Relaxed structures: P-421c Pd4Se(001) on Fm-3m Cu(111)

3 cells of Pd4Se(001) on 15 of Cu(111), with [1-10] along [10-1]; the film is strained by +1.9% and −2.0% in the plane and +0.4% along its normal. The learned potential PET-MAD placed the film on the substrate, for up to three pairs of terminations. DFT then relaxed up to 6 Å on each side of the interface, with the rest of the substrate held and the rest of the film rigid, and the same atoms of each slab alone.

The interface (90 Cu, 60 Pd and 15 Se atoms), relaxed in r2SCAN+rVV10:
165
Lattice="-7.5718 0 0 3.7859 -10.929 0 0 0 38.4" pbc="T T F"
Cu -2.523 -10.205 6.577
Cu 0.001 -10.205 6.577
Cu 2.524 -10.205 6.577
Cu -3.785 -8.019 6.577
Cu -1.261 -8.019 6.577
Cu 1.262 -8.019 6.577
Cu -5.047 -5.834 6.577
Cu -2.523 -5.834 6.577
Cu 0.001 -5.834 6.577
Cu -3.785 -3.648 6.577
Cu -1.261 -3.648 6.577
Cu 1.262 -3.648 6.577
Cu -5.047 -1.462 6.577
Cu -2.523 -1.462 6.577
Cu 0.001 -1.462 6.577
Cu -3.786 -9.477 8.605
Cu -1.262 -9.477 8.605
Cu 1.262 -9.477 8.605
Cu -2.524 -7.291 8.605
Cu 0 -7.291 8.605
Cu 2.524 -7.291 8.605
Cu -3.786 -5.106 8.605
Cu -1.262 -5.106 8.605
Cu 1.262 -5.106 8.605
Cu -5.048 -2.92 8.605
Cu -2.524 -2.92 8.605
Cu 0 -2.92 8.605
Cu -6.31 -0.734 8.605
Cu -3.786 -0.734 8.605
Cu -1.262 -0.734 8.605
Cu -3.781 -10.927 10.638
Cu -1.257 -10.927 10.638
Cu 1.267 -10.927 10.638
Cu -2.519 -8.741 10.638
Cu 0.005 -8.741 10.638
Cu 2.529 -8.741 10.638
Cu -3.781 -6.555 10.638
Cu -1.257 -6.555 10.638
Cu 1.267 -6.555 10.638
Cu -5.043 -4.369 10.638
Cu -2.519 -4.369 10.638
Cu 0.005 -4.369 10.638
Cu -6.305 -2.184 10.638
Cu -3.781 -2.184 10.638
Cu -1.257 -2.184 10.638
Cu -2.525 -10.206 12.684
Cu 0.005 -10.204 12.706
Cu 2.51 -10.21 12.695
Cu -3.786 -8.028 12.686
Cu -1.258 -8.035 12.666
Cu 1.284 -8.03 12.706
Cu -5.026 -5.848 12.716
Cu -2.512 -5.832 12.677
Cu 0.008 -5.845 12.678
Cu -3.776 -3.667 12.694
Cu 1.266 -3.668 12.669
Cu -1.261 -3.646 12.673
Cu -5.055 -1.474 12.668
Cu -2.531 -1.473 12.684
Cu -0.01 -1.467 12.674
Cu -3.812 -9.501 14.74
Cu -0.003 -7.351 14.695
Cu -2.514 -7.288 14.68
Cu 1.275 -5.157 14.73
Cu -1.223 -5.069 14.723
Cu -5.031 -2.97 14.702
Cu 0.031 -2.954 14.7
Cu -6.325 -0.751 14.703
Cu -3.808 -0.767 14.71
Cu -1.281 -0.746 14.727
Cu -1.266 -9.498 14.758
Cu 1.256 -9.477 14.842
Cu -4.978 -7.331 14.825
Cu -3.707 -5.153 14.801
Cu -2.504 -2.952 14.766
Cu -1.266 -6.482 16.612
Cu -2.617 -8.622 16.664
Cu 1.188 -6.71 16.678
Cu -5.009 -4.481 16.692
Cu -6.284 -2.21 16.694
Cu -3.812 -2.24 16.742
Cu -1.142 -2.204 16.705
Cu -2.64 -0.1 16.765
Cu -5.1 -0.047 16.753
Cu -0.017 -0.008 16.765
Cu 0.093 -4.402 16.888
Cu -0.139 -8.803 16.971
Cu 2.443 -8.785 17.021
Cu -2.453 -4.357 17.015
Cu -3.812 -6.547 17.152
Pd -2.465 -9.885 18.738
Pd -1.737 -7.287 18.817
Pd 1.681 -5.724 18.809
Pd -5.179 -3.145 18.755
Pd -2.336 -2.339 18.809
Pd 2.293 -10.616 18.875
Pd 0.311 -1.608 18.977
Pd -4.137 -0.434 19.11
Pd 0.562 -8.64 19.436
Pd -4.334 -7.859 19.444
Pd -3.281 -5.082 19.427
Pd -0.582 -4.267 19.37
Se -0.052 -6.44 20.438
Se -3.834 -9.972 20.725
Se -3.802 -2.811 20.688
Pd -1.427 -9.614 21.302
Pd -6.209 -3.232 21.319
Pd 1.382 -10.566 21.445
Pd -1.428 -2.276 21.39
Pd -2.37 -6.948 21.461
Pd -5.285 -5.898 21.456
Pd 0.434 -7.819 22.439
Pd -0.521 -5.018 22.42
Pd -4.459 -8.58 22.546
Pd -3.199 -4.231 22.509
Pd -4.384 -1.331 22.491
Pd -7.056 -0.577 22.493
Se -0.056 -10.032 23.374
Se -3.825 -6.4 23.391
Se -0.034 -2.806 23.364
Pd 2.232 -10.56 24.242
Pd -2.312 -9.554 24.246
Pd -1.554 -6.917 24.242
Pd 1.474 -5.911 24.246
Pd -5.34 -3.274 24.242
Pd -2.312 -2.268 24.246
Pd 0.488 -8.623 25.324
Pd -4.357 -7.851 25.324
Pd -3.298 -4.98 25.324
Pd -0.571 -4.208 25.324
Pd -7.083 -1.337 25.324
Pd -4.357 -0.565 25.324
Se -3.829 -10.058 26.198
Se -0.043 -6.415 26.198
Se -3.829 -2.772 26.198
Pd 1.47 -10.562 27.092
Pd -1.553 -9.552 27.091
Pd -2.316 -6.919 27.092
Pd -5.339 -5.909 27.091
Pd -6.102 -3.276 27.092
Pd -1.553 -2.266 27.091
Pd -4.343 -8.646 28.136
Pd 0.48 -7.828 28.134
Pd -0.557 -5.003 28.136
Pd -3.306 -4.185 28.134
Pd -4.343 -1.36 28.136
Pd -7.092 -0.542 28.134
Se -0.04 -10.058 29.014
Se -3.826 -6.415 29.014
Se -0.04 -2.772 29.014
Pd 2.189 -10.547 30.015
Pd -2.265 -9.572 30.017
Pd -1.597 -6.904 30.015
Pd 1.521 -5.929 30.017
Pd -5.383 -3.261 30.015
Pd -2.265 -2.286 30.017
Pd 0.516 -8.534 30.856
Pd -4.381 -7.942 30.856
Pd -3.27 -4.891 30.856
Pd -0.595 -4.299 30.856
Pd -7.056 -1.248 30.856
Pd -4.381 -0.656 30.856
Se -3.825 -10.061 31.875
Se -0.039 -6.418 31.875
Se -3.825 -2.775 31.875

The strained slab of P-421c Pd4Se(001) alone (60 Pd and 15 Se atoms), relaxed in r2SCAN+rVV10:
75
Lattice="-7.5718 0 0 3.7859 -10.929 0 0 0 26.88" pbc="T T F"
Pd 2.094 -10.568 6.858
Pd -2.176 -9.588 6.858
Pd -1.692 -6.925 6.858
Pd 1.61 -5.945 6.858
Pd -5.478 -3.282 6.858
Pd -2.176 -2.302 6.858
Pd 0.407 -8.674 7.731
Pd -4.275 -7.837 7.731
Pd -3.379 -5.031 7.731
Pd -0.489 -4.194 7.731
Pd 0.407 -1.388 7.731
Pd -4.275 -0.551 7.731
Se -3.827 -10.077 8.515
Se -0.041 -6.434 8.515
Se -3.827 -2.791 8.515
Pd 1.446 -10.573 9.546
Pd -1.529 -9.579 9.546
Pd -2.34 -6.93 9.546
Pd -5.315 -5.936 9.546
Pd -6.125 -3.287 9.546
Pd -1.529 -2.293 9.546
Pd -4.334 -8.665 10.578
Pd 0.467 -7.844 10.579
Pd -0.548 -5.022 10.578
Pd -3.319 -4.201 10.579
Pd -4.334 -1.379 10.578
Pd -7.104 -0.558 10.579
Se -0.043 -10.076 11.464
Se -3.828 -6.434 11.464
Se -0.043 -2.791 11.464
Pd 2.23 -10.579 12.343
Pd -2.313 -9.573 12.347
Pd -1.556 -6.936 12.343
Pd 1.472 -5.93 12.347
Pd -5.342 -3.293 12.343
Pd -2.313 -2.287 12.347
Pd 0.487 -8.642 13.424
Pd -4.358 -7.87 13.424
Pd -3.299 -4.999 13.424
Pd -0.573 -4.227 13.424
Pd -7.085 -1.356 13.424
Pd -4.358 -0.584 13.424
Se -3.83 -10.077 14.298
Se -0.044 -6.434 14.298
Se -3.83 -2.791 14.298
Pd 1.468 -10.581 15.193
Pd -1.555 -9.571 15.192
Pd -2.318 -6.938 15.193
Pd -5.341 -5.928 15.192
Pd -6.104 -3.295 15.193
Pd -1.555 -2.285 15.192
Pd -4.345 -8.665 16.237
Pd 0.478 -7.847 16.235
Pd -0.559 -5.022 16.237
Pd -3.307 -4.204 16.235
Pd -4.345 -1.379 16.237
Pd -7.093 -0.561 16.235
Se -0.041 -10.077 17.114
Se -3.827 -6.434 17.114
Se -0.041 -2.791 17.114
Pd 2.188 -10.566 18.116
Pd -2.266 -9.591 18.117
Pd -1.598 -6.923 18.116
Pd 1.52 -5.948 18.117
Pd -5.384 -3.28 18.116
Pd -2.266 -2.305 18.117
Pd 0.515 -8.553 18.957
Pd -4.382 -7.961 18.956
Pd -3.271 -4.91 18.957
Pd -0.596 -4.318 18.956
Pd -7.057 -1.267 18.957
Pd -4.382 -0.675 18.956
Se -3.827 -10.08 19.976
Se -0.041 -6.437 19.976
Se -3.827 -2.794 19.976

The interface (90 Cu, 60 Pd and 15 Se atoms), relaxed in r2SCAN+rVV10:
165
Lattice="-7.5718 0 0 3.7859 -10.929 0 0 0 38.4" pbc="T T F"
Cu -2.523 -10.205 6.646
Cu 0.001 -10.205 6.646
Cu 2.524 -10.205 6.646
Cu -3.785 -8.019 6.646
Cu -1.261 -8.019 6.646
Cu 1.262 -8.019 6.646
Cu -5.047 -5.834 6.646
Cu -2.523 -5.834 6.646
Cu 0.001 -5.834 6.646
Cu -3.785 -3.648 6.646
Cu -1.261 -3.648 6.646
Cu 1.262 -3.648 6.646
Cu -5.047 -1.462 6.646
Cu -2.523 -1.462 6.646
Cu 0.001 -1.462 6.646
Cu -3.786 -9.477 8.674
Cu -1.262 -9.477 8.674
Cu 1.262 -9.477 8.674
Cu -2.524 -7.291 8.674
Cu 0 -7.291 8.674
Cu 2.524 -7.291 8.674
Cu -3.786 -5.106 8.674
Cu -1.262 -5.106 8.674
Cu 1.262 -5.106 8.674
Cu -5.048 -2.92 8.674
Cu -2.524 -2.92 8.674
Cu 0 -2.92 8.674
Cu -6.31 -0.734 8.674
Cu -3.786 -0.734 8.674
Cu -1.262 -0.734 8.674
Cu -3.781 -10.927 10.706
Cu -1.257 -10.927 10.706
Cu 1.267 -10.927 10.706
Cu -2.519 -8.741 10.706
Cu 0.005 -8.741 10.706
Cu 2.529 -8.741 10.706
Cu -3.781 -6.555 10.706
Cu -1.257 -6.555 10.706
Cu 1.267 -6.555 10.706
Cu -5.043 -4.369 10.706
Cu -2.519 -4.369 10.706
Cu 0.005 -4.369 10.706
Cu -6.305 -2.184 10.706
Cu -3.781 -2.184 10.706
Cu -1.257 -2.184 10.706
Cu -2.519 -10.205 12.748
Cu 1.292 -8.027 12.746
Cu -2.507 -5.847 12.743
Cu 0.025 -5.839 12.731
Cu -5.061 -1.47 12.744
Cu 0.006 -10.213 12.753
Cu 2.533 -10.214 12.754
Cu -3.771 -8.017 12.769
Cu -1.249 -8.024 12.759
Cu -5.041 -5.842 12.763
Cu -3.781 -3.654 12.762
Cu 1.255 -3.656 12.768
Cu -1.274 -3.644 12.757
Cu -2.533 -1.469 12.75
Cu -0.003 -1.472 12.75
Cu -1.18 -5.124 14.748
Cu -3.769 -9.468 14.821
Cu -1.254 -9.502 14.805
Cu 1.298 -9.483 14.78
Cu -2.475 -7.313 14.835
Cu 0.079 -7.307 14.767
Cu -3.725 -5.144 14.78
Cu 1.309 -5.121 14.833
Cu -5.025 -2.938 14.8
Cu -0.013 -2.931 14.832
Cu -3.817 -0.778 14.8
Cu -1.269 -0.768 14.788
Cu -6.319 -0.736 14.778
Cu -4.989 -7.304 14.871
Cu -2.517 -2.903 14.856
Cu -1.104 -6.554 16.747
Cu -2.337 -4.423 16.717
Cu -2.617 -0.017 16.715
Cu 3.718 -10.915 16.771
Cu -0.022 -8.781 16.769
Cu -4.89 -4.414 16.786
Cu -6.287 -2.163 16.756
Cu -2.52 -8.756 16.915
Cu -3.689 -6.555 16.948
Cu 1.354 -6.543 16.891
Cu 0.109 -4.345 16.912
Cu -5.076 -0.031 16.869
Cu 2.517 -8.767 16.955
Cu -3.783 -2.238 17.032
Cu -1.23 -2.166 17.026
Pd 2.136 -10.712 18.915
Pd 0.966 -8.127 18.915
Pd -2.116 -7.006 18.911
Pd -3.25 -4.359 18.936
Pd -5.9 -3.44 18.862
Pd -6.57 -0.782 18.874
Se -2.433 -2.076 19.362
Se -2.364 -9.357 19.456
Se 1.252 -5.782 19.455
Pd -0.197 -9.949 20.496
Pd -0.92 -5.183 20.476
Pd -0.29 -2.575 20.526
Pd -4.595 -1.636 20.517
Pd 3.018 -8.842 20.586
Pd -4.122 -6.244 20.59
Pd -2.925 -10.816 21.559
Pd -1.899 -7.955 21.571
Pd 0.801 -7.153 21.576
Pd -5.759 -4.294 21.562
Pd -2.931 -3.519 21.593
Pd -1.944 -0.66 21.578
Se 1.354 -9.369 22.413
Se -2.45 -5.742 22.413
Se -6.224 -2.088 22.404
Pd -0.919 -9.881 23.333
Pd -0.183 -5.223 23.334
Pd -0.925 -2.579 23.343
Pd -3.955 -1.591 23.341
Pd -3.943 -8.874 23.35
Pd -4.726 -6.231 23.351
Pd 1.867 -10.809 24.402
Pd 0.82 -7.933 24.401
Pd -1.919 -7.167 24.402
Pd -2.965 -4.29 24.401
Pd -5.705 -3.523 24.402
Pd -6.751 -0.647 24.401
Se -2.439 -9.373 25.278
Se 1.347 -5.73 25.278
Se -2.439 -2.087 25.278
Pd -0.168 -9.874 26.169
Pd 2.86 -8.868 26.173
Pd -3.954 -6.231 26.169
Pd -0.926 -5.225 26.173
Pd -0.168 -2.588 26.169
Pd -4.712 -1.582 26.173
Pd -2.948 -10.907 27.197
Pd -1.892 -7.815 27.193
Pd 0.838 -7.264 27.197
Pd -5.678 -4.172 27.193
Pd -2.948 -3.621 27.197
Pd -1.892 -0.529 27.193
Se 1.333 -9.373 28.382
Se -2.453 -5.73 28.382
Se -6.239 -2.087 28.382
Pd -3.917 -8.837 28.79
Pd -0.131 -5.194 28.79
Pd -3.917 -1.551 28.79
Pd -0.984 -9.824 28.869
Pd -4.77 -6.182 28.869
Pd -0.984 -2.539 28.869
Pd 0.754 -7.445 30.141
Pd -3.032 -3.802 30.141
Pd -6.817 -0.159 30.141
Pd -2.007 -7.526 30.218
Pd -5.793 -3.883 30.218
Pd -2.007 -0.24 30.218
Pd 2.786 -8.734 31.291
Pd -1 -5.091 31.291
Pd -4.786 -1.448 31.291
Pd -0.152 -9.712 31.393
Pd -3.938 -6.069 31.393
Pd -0.152 -2.426 31.393
Se -2.509 -9.367 31.791
Se 1.277 -5.724 31.791
Se -2.509 -2.081 31.791

The strained slab of P-421c Pd4Se(001) alone (60 Pd and 15 Se atoms), relaxed in r2SCAN+rVV10:
75
Lattice="-7.5718 0 0 3.7859 -10.929 0 0 0 25.92" pbc="T T F"
Pd 1.905 -10.71 6.547
Pd 0.815 -8.02 6.539
Pd -1.881 -7.067 6.547
Pd -2.971 -4.377 6.539
Pd -5.667 -3.424 6.547
Pd -6.757 -0.734 6.539
Se -2.433 -9.365 6.988
Se 1.353 -5.722 6.988
Se -2.433 -2.079 6.988
Pd -0.265 -9.884 8.095
Pd 2.977 -8.835 8.095
Pd -4.051 -6.241 8.095
Pd -0.809 -5.192 8.095
Pd -0.265 -2.598 8.095
Pd -4.595 -1.549 8.095
Pd -2.912 -10.766 9.161
Pd -1.95 -7.962 9.166
Pd 0.874 -7.123 9.161
Pd -5.736 -4.319 9.166
Pd -2.912 -3.48 9.161
Pd -1.95 -0.676 9.166
Se 1.355 -9.364 9.976
Se -2.43 -5.721 9.976
Se -6.216 -2.078 9.976
Pd -0.905 -9.864 10.928
Pd -3.957 -8.87 10.932
Pd -4.691 -6.221 10.928
Pd -0.172 -5.227 10.932
Pd -0.905 -2.578 10.928
Pd -3.957 -1.584 10.932
Pd 1.877 -10.802 11.98
Pd 0.831 -7.926 11.979
Pd -1.909 -7.159 11.98
Pd -2.955 -4.283 11.979
Pd -5.694 -3.516 11.98
Pd -6.741 -0.64 11.979
Se -2.428 -9.366 12.856
Se 1.358 -5.723 12.856
Se -2.428 -2.08 12.856
Pd -0.158 -9.866 13.747
Pd -3.944 -6.223 13.747
Pd -0.158 -2.58 13.747
Pd 2.87 -8.861 13.751
Pd -0.915 -5.218 13.751
Pd -4.701 -1.575 13.751
Pd -2.938 -10.899 14.775
Pd -1.881 -7.808 14.771
Pd 0.848 -7.256 14.775
Pd -5.667 -4.165 14.771
Pd -2.938 -3.614 14.775
Pd -1.881 -0.522 14.771
Se 1.344 -9.366 15.96
Se -2.442 -5.723 15.96
Se -6.228 -2.08 15.96
Pd -0.973 -9.817 16.447
Pd -3.906 -8.83 16.368
Pd -4.759 -6.174 16.447
Pd -0.121 -5.187 16.368
Pd -0.973 -2.531 16.447
Pd -3.906 -1.544 16.368
Pd 0.765 -7.438 17.719
Pd -3.021 -3.795 17.719
Pd -6.807 -0.151 17.719
Pd -1.996 -7.518 17.796
Pd -5.782 -3.875 17.796
Pd -1.996 -0.232 17.796
Pd 2.797 -8.727 18.869
Pd -0.989 -5.084 18.869
Pd -4.775 -1.441 18.869
Pd -0.142 -9.704 18.971
Pd -3.927 -6.061 18.971
Pd -0.142 -2.419 18.971
Se -2.498 -9.36 19.369
Se 1.288 -5.717 19.369
Se -2.498 -2.074 19.369

The interface (90 Cu, 60 Pd and 15 Se atoms), relaxed in r2SCAN+rVV10:
165
Lattice="-7.5718 0 0 3.7859 -10.929 0 0 0 38.4" pbc="T T F"
Cu -2.523 -10.205 6.805
Cu 0.001 -10.205 6.805
Cu 2.524 -10.205 6.805
Cu -3.785 -8.019 6.805
Cu -1.261 -8.019 6.805
Cu 1.262 -8.019 6.805
Cu -5.047 -5.834 6.805
Cu -2.523 -5.834 6.805
Cu 0.001 -5.834 6.805
Cu -3.785 -3.648 6.805
Cu -1.261 -3.648 6.805
Cu 1.262 -3.648 6.805
Cu -5.047 -1.462 6.805
Cu -2.523 -1.462 6.805
Cu 0.001 -1.462 6.805
Cu -3.786 -9.477 8.832
Cu -1.262 -9.477 8.832
Cu 1.262 -9.477 8.832
Cu -2.524 -7.291 8.832
Cu 0 -7.291 8.832
Cu 2.524 -7.291 8.832
Cu -3.786 -5.106 8.832
Cu -1.262 -5.106 8.832
Cu 1.262 -5.106 8.832
Cu -5.048 -2.92 8.832
Cu -2.524 -2.92 8.832
Cu 0 -2.92 8.832
Cu -6.31 -0.734 8.832
Cu -3.786 -0.734 8.832
Cu -1.262 -0.734 8.832
Cu -3.781 -10.927 10.865
Cu -1.257 -10.927 10.865
Cu 1.267 -10.927 10.865
Cu -2.519 -8.741 10.865
Cu 0.005 -8.741 10.865
Cu 2.529 -8.741 10.865
Cu -3.781 -6.555 10.865
Cu -1.257 -6.555 10.865
Cu 1.267 -6.555 10.865
Cu -5.043 -4.369 10.865
Cu -2.519 -4.369 10.865
Cu 0.005 -4.369 10.865
Cu -6.305 -2.184 10.865
Cu -3.781 -2.184 10.865
Cu -1.257 -2.184 10.865
Cu -2.516 -10.2 12.916
Cu 0.011 -10.208 12.923
Cu 2.519 -10.201 12.926
Cu -3.786 -8.029 12.913
Cu -1.252 -8.023 12.916
Cu 1.274 -8.025 12.925
Cu -5.031 -5.851 12.91
Cu -2.522 -5.843 12.907
Cu 0.008 -5.844 12.906
Cu -6.296 -3.65 12.897
Cu -3.78 -3.658 12.923
Cu -1.258 -3.651 12.895
Cu -5.046 -1.471 12.915
Cu -2.518 -1.47 12.913
Cu 0.004 -1.455 12.896
Cu -1.255 -5.117 14.925
Cu 1.314 -5.125 14.922
Cu 0.025 -2.919 14.907
Cu -3.776 -9.492 14.977
Cu -1.232 -9.482 14.976
Cu 1.267 -9.471 15.022
Cu -5.012 -7.315 14.999
Cu -2.524 -7.313 14.952
Cu 0.025 -7.313 14.97
Cu -3.753 -5.135 14.995
Cu -5.015 -2.947 14.975
Cu -2.5 -2.949 14.979
Cu -3.769 -0.764 14.96
Cu -6.301 -0.733 14.955
Cu -1.237 -0.736 14.953
Cu 0.037 -4.396 16.845
Cu -1.277 -6.579 16.927
Cu -6.259 -2.176 16.945
Cu -1.236 -2.171 16.95
Cu -2.526 -8.738 16.988
Cu 1.277 -6.603 16.974
Cu -4.987 -4.38 17.041
Cu -2.488 -0.061 16.964
Cu -5.055 -0.032 16.967
Cu -3.762 -10.922 17.065
Cu 2.547 -8.756 17.078
Cu -3.741 -6.582 17.113
Cu -2.47 -4.388 17.085
Cu -3.751 -2.241 17.051
Cu -0.013 -8.698 17.151
Se -0.049 -3.074 18.898
Se 0.019 -10.461 18.996
Pd -0.126 -5.762 18.997
Se -5.124 -5.961 19.056
Pd 2.437 -10.232 19.19
Pd -2.434 -10.072 19.175
Pd -2.266 -7.391 19.173
Pd -5.153 -2.869 19.207
Pd -2.38 -1.948 19.316
Pd -3.023 -4.806 19.597
Pd 0.162 -8.363 20.18
Pd -4.59 -7.829 20.51
Pd 0.261 -1.317 20.547
Pd -4.572 -0.673 20.943
Pd -0.856 -3.98 20.999
Se -3.683 -2.971 21.275
Se -3.759 -9.943 21.385
Se -0.03 -6.31 21.467
Pd -2.424 -6.58 21.921
Pd 1.393 -10.177 22.05
Pd -1.558 -9.255 22.26
Pd -5.285 -5.799 22.306
Pd -5.974 -3.128 22.254
Pd -1.737 -1.868 22.404
Pd -7.008 -0.464 23.32
Pd -4.253 -8.514 23.359
Pd 0.582 -7.755 23.359
Pd -3.19 -4.117 23.354
Pd -0.455 -4.926 23.483
Pd -4.307 -1.249 23.511
Se 0.05 -9.972 24.218
Se -3.736 -6.329 24.218
Se 0.05 -2.686 24.218
Pd 2.32 -10.473 25.109
Pd -2.224 -9.467 25.113
Pd -1.466 -6.83 25.109
Pd 1.562 -5.824 25.113
Pd -5.252 -3.187 25.109
Pd -2.224 -2.181 25.113
Pd 0.577 -8.536 26.19
Pd -4.269 -7.764 26.19
Pd -3.209 -4.893 26.19
Pd -0.483 -4.121 26.19
Pd -6.995 -1.25 26.19
Pd -4.269 -0.478 26.19
Se -3.739 -9.972 27.039
Se 0.047 -6.329 27.039
Se -3.739 -2.686 27.039
Pd 1.547 -10.461 27.949
Pd -1.453 -9.479 27.95
Pd -2.239 -6.818 27.949
Pd -5.239 -5.836 27.95
Pd -6.025 -3.175 27.949
Pd -1.453 -2.193 27.95
Pd -4.242 -8.549 28.98
Pd 0.551 -7.747 28.98
Pd -0.456 -4.906 28.98
Pd -3.235 -4.104 28.98
Pd -4.242 -1.263 28.98
Pd -7.021 -0.461 28.98
Se 0.051 -9.973 29.987
Se -3.735 -6.33 29.987
Se 0.051 -2.687 29.987
Pd 2.322 -10.443 30.793
Pd -2.218 -9.495 30.79
Pd -1.464 -6.8 30.793
Pd 1.568 -5.852 30.79
Pd -5.25 -3.157 30.793
Pd -2.218 -2.209 30.79
Pd 0.586 -8.307 31.645
Pd -4.268 -7.991 31.649
Pd -3.2 -4.664 31.645
Pd -0.482 -4.348 31.649
Pd -6.986 -1.021 31.645
Pd -4.268 -0.705 31.649

The strained slab of P-421c Pd4Se(001) alone (60 Pd and 15 Se atoms), relaxed in r2SCAN+rVV10:
75
Lattice="-7.5718 0 0 3.7859 -10.929 0 0 0 26.88" pbc="T T F"
Se 0.109 -9.983 6.935
Se -3.677 -6.341 6.935
Se 0.109 -2.699 6.935
Pd 2.342 -10.492 7.894
Pd -2.126 -9.483 7.893
Pd -1.444 -6.85 7.894
Pd 1.659 -5.841 7.893
Pd -5.23 -3.208 7.894
Pd -2.125 -2.197 7.893
Pd 0.624 -8.541 8.814
Pd -4.191 -7.791 8.81
Pd -3.162 -4.898 8.815
Pd -0.406 -4.149 8.81
Pd -6.948 -1.255 8.813
Pd -4.192 -0.506 8.809
Se -3.678 -9.987 9.733
Se 0.107 -6.344 9.733
Se -3.678 -2.7 9.732
Pd 1.598 -10.489 10.633
Pd -1.383 -9.489 10.632
Pd -2.187 -6.846 10.633
Pd -5.17 -5.845 10.633
Pd -5.974 -3.202 10.633
Pd -1.383 -2.203 10.632
Pd -4.217 -8.561 11.685
Pd 0.642 -7.77 11.687
Pd -0.431 -4.918 11.685
Pd -3.144 -4.127 11.686
Pd -4.216 -1.276 11.685
Pd -6.93 -0.484 11.687
Se 0.106 -9.988 12.56
Se -3.68 -6.345 12.56
Se 0.106 -2.702 12.56
Pd 2.376 -10.489 13.451
Pd -2.167 -9.483 13.454
Pd -1.41 -6.846 13.451
Pd 1.619 -5.84 13.454
Pd -5.196 -3.203 13.451
Pd -2.167 -2.197 13.454
Pd 0.633 -8.552 14.532
Pd -4.212 -7.78 14.532
Pd -3.153 -4.909 14.532
Pd -0.426 -4.137 14.532
Pd -6.939 -1.266 14.532
Pd -4.212 -0.494 14.532
Se -3.683 -9.989 15.381
Se 0.103 -6.346 15.381
Se -3.683 -2.703 15.381
Pd 1.603 -10.477 16.291
Pd -1.396 -9.495 16.291
Pd -2.183 -6.834 16.291
Pd -5.182 -5.852 16.291
Pd -5.968 -3.191 16.291
Pd -1.396 -2.209 16.291
Pd -4.186 -8.565 17.322
Pd 0.608 -7.764 17.322
Pd -0.4 -4.922 17.322
Pd -3.178 -4.121 17.322
Pd -4.186 -1.279 17.322
Pd -6.964 -0.478 17.322
Se 0.108 -9.989 18.329
Se -3.678 -6.346 18.329
Se 0.108 -2.703 18.329
Pd 2.378 -10.459 19.135
Pd -2.161 -9.511 19.132
Pd -1.407 -6.816 19.135
Pd 1.625 -5.868 19.132
Pd -5.193 -3.173 19.135
Pd -2.161 -2.225 19.132
Pd 0.642 -8.323 19.986
Pd -4.212 -8.008 19.991
Pd -3.144 -4.68 19.986
Pd -0.426 -4.365 19.991
Pd -6.93 -1.037 19.986
Pd -4.212 -0.722 19.991
